Relaxed structures from a DFT study of a free-standing (110) film of 3 cation layers cut from tetragonal (P42/nmc) HfO2; indexed on a 3.6 × 3.6 × 5.2 Å cell, bare

They can include metastable forms, forms that only their symmetry keeps from distorting, and reference structures, such as a clean host or a free molecule. Many lattices were held, and may come from another functional. Learned potentials proposed many of the starting structures, and made any amorphous part.

A film (6 Hf and 12 O atoms), relaxed in r2SCAN+rVV10:
18
Lattice="5.0421 0 0 0 5.1571 0 0 0 21.3" pbc="T T F"
O 4.2 1.42 7.007
O 1.516 4.041 7.183
Hf 2.96 0.159 7.897
Hf 0.324 2.715 8.067
O 1.688 1.399 8.728
O 3.857 3.828 8.953
O 4.07 1.178 9.643
O 1.161 3.594 9.899
Hf 2.614 2.296 10.522
Hf 4.948 4.874 10.778
O 1.359 1.015 11.401
O 3.492 3.757 11.658
O 3.704 1.25 12.347
O 0.831 3.978 12.572
Hf 2.194 0.138 13.234
Hf 4.6 2.739 13.403
O 1.003 1.464 14.116
O 3.361 4 14.293

A film (6 Hf and 12 O atoms), relaxed in r2SCAN+rVV10:
18
Lattice="5.0421 0 0 0 5.1571 0 0 0 21.2" pbc="T T F"
O 1.073 1.864 7.001
O 3.594 4.442 7.001
Hf 2.296 0.599 7.886
Hf 4.817 3.178 7.885
O 3.732 1.711 8.74
O 1.211 4.29 8.74
O 1.419 1.455 9.725
O 3.94 4.033 9.725
Hf 0.354 0.002 10.6
Hf 2.876 2.581 10.6
O 3.941 1.129 11.476
O 1.42 3.708 11.475
O 1.214 0.875 12.46
O 3.735 3.453 12.46
Hf 4.821 1.987 13.314
Hf 2.3 4.566 13.314
O 3.597 0.723 14.199
O 1.076 3.301 14.199

A film (6 Hf and 12 O atoms), relaxed in r2SCAN+rVV10:
18
Lattice="5.0421 0 0 0 5.1571 0 0 0 21.2" pbc="T T F"
O 3.801 1.153 6.993
O 1.213 3.99 6.994
Hf 5.028 2.571 7.703
Hf 2.507 5.15 8.035
O 1.348 1.56 8.7
O 3.666 3.584 8.7
O 3.673 0.976 9.735
O 1.342 4.169 9.736
Hf 2.507 2.572 10.324
Hf 5.028 5.151 10.876
O 1.151 1.591 11.465
O 3.863 3.554 11.465
O 3.869 1.006 12.501
O 1.145 4.14 12.501
Hf 5.028 2.573 13.167
Hf 2.507 5.152 13.498
O 1.28 1.414 14.207
O 3.734 3.733 14.207
